Relaxed structures: Yb4SiSe3

The Si and Se atoms of Yb4SiSe3 were arranged in different patterns on the sites that they share. All patterns used one cell of 16 atoms with 8 of these sites, and the atoms and the lattice relaxed.

Yb4SiSe3 (Fmmm), relaxed in r2SCAN:
{"group": "Fmmm", "cell": {"a": 8.217, "b": 8.22, "c": 11.686}, "sites": [["Se", "4b", 0, 0, 0.5], ["Se", "8f", 0.25, 0.25, 0.25], ["Si", "4a", 0, 0, 0], ["Yb", "8e", 0.25, 0.25, 0], ["Yb", "8i", 0, 0, 0.247]]}

Yb4SiSe3 (Fmmm), relaxed in PBEsol:
{"group": "Fmmm", "cell": {"a": 8.087, "b": 8.089, "c": 11.481}, "sites": [["Se", "4b", 0, 0, 0.5], ["Se", "8f", 0.25, 0.25, 0.25], ["Si", "4a", 0, 0, 0], ["Yb", "8e", 0.25, 0.25, 0], ["Yb", "8i", 0, 0, 0.2488]]}

Yb4SiSe3 (Cmmm), relaxed in r2SCAN:
{"group": "Cmmm", "cell": {"a": 8.383, "b": 11.7, "c": 4.039}, "sites": [["Se", "2b", 0, 0.5, 0], ["Se", "4f", 0.25, 0.25, 0.5], ["Si", "2a", 0, 0, 0], ["Yb", "4h", 0.2467, 0, 0.5], ["Yb", "4i", 0, 0.2451, 0]]}

Yb4SiSe3 (Cmmm), relaxed in PBEsol:
{"group": "Cmmm", "cell": {"a": 8.247, "b": 11.491, "c": 3.974}, "sites": [["Se", "2b", 0, 0.5, 0], ["Se", "4f", 0.25, 0.25, 0.5], ["Si", "2a", 0, 0, 0], ["Yb", "4h", 0.2482, 0, 0.5], ["Yb", "4i", 0, 0.2467, 0]]}

Yb4SiSe3 (Pmmm), relaxed in r2SCAN:
{"group": "Pmmm", "cell": {"a": 4.048, "b": 5.825, "c": 8.389}, "sites": [["Se", "1c", 0, 0, 0.5], ["Se", "2t", 0.5, 0.5, 0.2552], ["Si", "1a", 0, 0, 0], ["Yb", "1e", 0, 0.5, 0], ["Yb", "1g", 0, 0.5, 0.5], ["Yb", "2s", 0.5, 0, 0.2466]]}

Yb4SiSe3 (Pmmm), relaxed in PBEsol:
{"group": "Pmmm", "cell": {"a": 3.982, "b": 5.729, "c": 8.243}, "sites": [["Se", "1c", 0, 0, 0.5], ["Se", "2t", 0.5, 0.5, 0.2539], ["Si", "1a", 0, 0, 0], ["Yb", "1e", 0, 0.5, 0], ["Yb", "1g", 0, 0.5, 0.5], ["Yb", "2s", 0.5, 0, 0.2488]]}

Yb4SiSe3 (P2/c), relaxed in PBEsol:
{"group": "P2/c", "cell": {"a": 7.119, "b": 8.105, "c": 6.914, "beta": 109.33}, "sites": [["Se", "2e", 0, 0.1225, 0.75], ["Se", "2f", 0.5, 0.1198, 0.25], ["Se", "2f", 0.5, 0.3736, 0.75], ["Si", "2e", 0, 0.3815, 0.25], ["Yb", "4g", 0.2459, 0.1298, 0.4965], ["Yb", "4g", 0.2497, 0.3744, 0.0006]]}
